Relaxed surfaces of AgTeO3 (P21/c)

Miller indices refer to the conventional cell with roughly a = 6.5 Å, b = 6.9 Å, c = 13.3 Å, beta = 91.0°. A slab's termination, or an adsorbate's site, needn't be the most stable one. Unless it was free, the lattice is the bulk crystal's, which may come from another functional.

A (001) slab (8 Ag, 24 O and 8 Te atoms), relaxed in r2SCAN with the first 18 atoms held:
40
Lattice="6.5156 0 0 0 6.9584 0 0 0 26.2833" pbc="T T F"
O 4.211 2.914 9.05
Ag 6.316 5.752 9.539
Te 3.118 4.426 9.776
O 1.901 5.756 10.327
O 0.416 1.014 10.457
Te 2.269 1.094 10.488
O 2.061 3.101 10.73
Ag 6.19 3.122 11.099
O 4.382 4.543 11.194
O 1.879 1.064 12.625
Ag 0.071 6.602 12.72
O 4.199 6.58 13.089
Te 3.991 4.574 13.331
O 5.844 4.493 13.362
O 4.359 2.276 13.492
Te 3.142 0.946 14.042
Ag 6.46 2.273 14.28
O 2.05 6.393 14.769
O 1.995 2.384 5.993
Ag 0.269 3.726 6.4
O 4.398 3.839 6.518
O 5.991 5.916 6.594
Te 4.17 5.87 6.755
O 4.459 1.098 6.96
Te 3.232 2.507 7.349
Ag 0.11 1.126 7.574
O 2.174 4.1 8.107
O 2.147 1.278 8.441
O 4.232 5.739 8.732
O 2.028 2.259 15.09
O 4.11 4.752 15.376
O 4.09 0.618 15.71
Ag 6.136 4.6 16.301
Te 3.034 5.986 16.468
O 1.812 4.574 16.87
Te 2.107 2.393 17.064
O 0.286 2.434 17.245
O 1.883 0.358 17.312
Ag 5.983 0.275 17.432
O 4.285 5.857 17.815

A (001) slab (8 Ag, 24 O and 8 Te atoms), relaxed in r2SCAN with the first 12 atoms held:
40
Lattice="6.5156 0 0 0 6.9584 0 0 0 26.2833" pbc="T T F"
O 1.995 2.384 5.98
Ag 0.269 3.726 6.387
O 4.398 3.839 6.505
O 5.991 5.916 6.581
Te 4.17 5.87 6.742
O 4.459 1.098 6.947
Te 3.232 2.507 7.337
Ag 0.11 1.126 7.561
O 2.174 4.1 8.094
O 2.147 1.278 8.429
O 4.232 5.739 8.72
O 4.211 2.914 9.038
Ag 6.288 5.838 9.706
Te 3.129 4.423 9.757
O 1.962 5.797 10.315
Te 2.322 1.112 10.47
O 0.474 1.014 10.571
O 2.081 3.122 10.726
Ag 6.168 3.097 10.998
O 4.451 4.619 11.09
O 2.004 1.127 12.771
Ag 0.302 6.553 12.863
O 4.375 6.589 13.121
O 5.981 4.465 13.235
Te 4.13 4.578 13.353
O 4.485 2.3 13.567
Te 3.326 0.919 14.109
Ag 0.175 2.37 14.149
O 2.255 6.361 14.821
O 2.206 2.207 15.197
O 4.318 4.724 15.36
O 4.295 0.567 15.764
Ag 6.292 4.447 16.396
Te 3.239 5.935 16.509
O 2.023 4.516 16.901
Te 2.31 2.344 17.148
O 2.101 0.291 17.384
O 0.496 2.382 17.386
Ag 6.223 0.184 17.456
O 4.519 5.75 17.824

A (001) slab with H2O added as an adsorbate (8 Ag, 2 H, 25 O and 8 Te atoms), relaxed in r2SCAN with the first 12 atoms held:
43
Lattice="6.5156 0 0 0 6.9584 0 0 0 26.2833" pbc="T T F"
O 1.995 2.384 5.98
Ag 0.269 3.726 6.387
O 4.398 3.839 6.505
O 5.991 5.916 6.581
Te 4.17 5.87 6.742
O 4.459 1.098 6.947
Te 3.232 2.507 7.337
Ag 0.11 1.126 7.561
O 2.174 4.1 8.094
O 2.147 1.278 8.429
O 4.232 5.739 8.72
O 4.211 2.914 9.038
Ag 6.301 5.799 9.663
Te 3.125 4.418 9.755
O 1.948 5.791 10.303
O 0.453 1.009 10.54
Te 2.302 1.107 10.469
O 2.075 3.12 10.722
Ag 6.198 3.119 11.055
O 4.426 4.608 11.105
O 1.947 1.126 12.761
Ag 0.262 6.546 12.839
O 4.328 6.588 13.13
O 5.931 4.471 13.249
Te 4.075 4.58 13.348
O 4.43 2.296 13.57
Te 3.263 0.92 14.113
Ag 0.118 2.337 14.139
O 2.195 6.353 14.808
O 2.139 2.196 15.19
O 4.269 4.731 15.362
O 4.221 0.564 15.777
Ag 6.3 4.497 16.257
Te 3.172 5.931 16.507
O 1.966 4.515 16.898
Te 2.244 2.319 17.158
O 2.008 0.27 17.374
O 0.418 2.373 17.361
Ag 6.149 0.181 17.506
O 4.45 5.765 17.835
H 5.559 2.946 18.604
H 4.615 4.141 18.716
O 4.668 3.186 18.893

A (001) slab (8 Ag, 24 O and 8 Te atoms), relaxed in r2SCAN with the first 12 atoms held:
40
Lattice="6.5156 0 0 0 6.9584 0 0 0 26.2833" pbc="T T F"
O 1.995 2.384 5.98
Ag 0.269 3.726 6.387
O 4.398 3.839 6.505
O 5.991 5.916 6.581
Te 4.17 5.87 6.742
O 4.459 1.098 6.947
Te 3.232 2.507 7.337
Ag 0.11 1.126 7.561
O 2.174 4.1 8.094
O 2.147 1.278 8.429
O 4.232 5.739 8.72
O 4.211 2.914 9.038
Te 3.125 4.429 9.762
Ag 6.263 5.845 9.77
O 1.962 5.81 10.312
Te 2.329 1.114 10.462
O 0.481 1.012 10.575
O 2.063 3.123 10.713
Ag 6.105 3.077 10.854
O 4.446 4.609 11.09
O 2.034 1.116 12.776
Ag 0.341 6.492 12.861
O 4.394 6.608 13.187
O 5.978 4.478 13.288
Te 4.135 4.577 13.45
O 4.469 2.337 13.624
Ag 0.281 2.367 13.645
Te 3.336 0.933 14.155
O 2.24 6.375 14.837
O 2.181 2.214 15.204
O 4.295 4.727 15.433
O 4.269 0.572 15.826
Te 3.184 5.94 16.538
O 1.989 4.511 16.945
Te 2.307 2.38 17.141
Ag 6.056 4.354 17.08
O 2.062 0.298 17.404
Ag 6.204 0.204 17.472
O 0.501 2.385 17.481
O 4.451 5.776 17.89
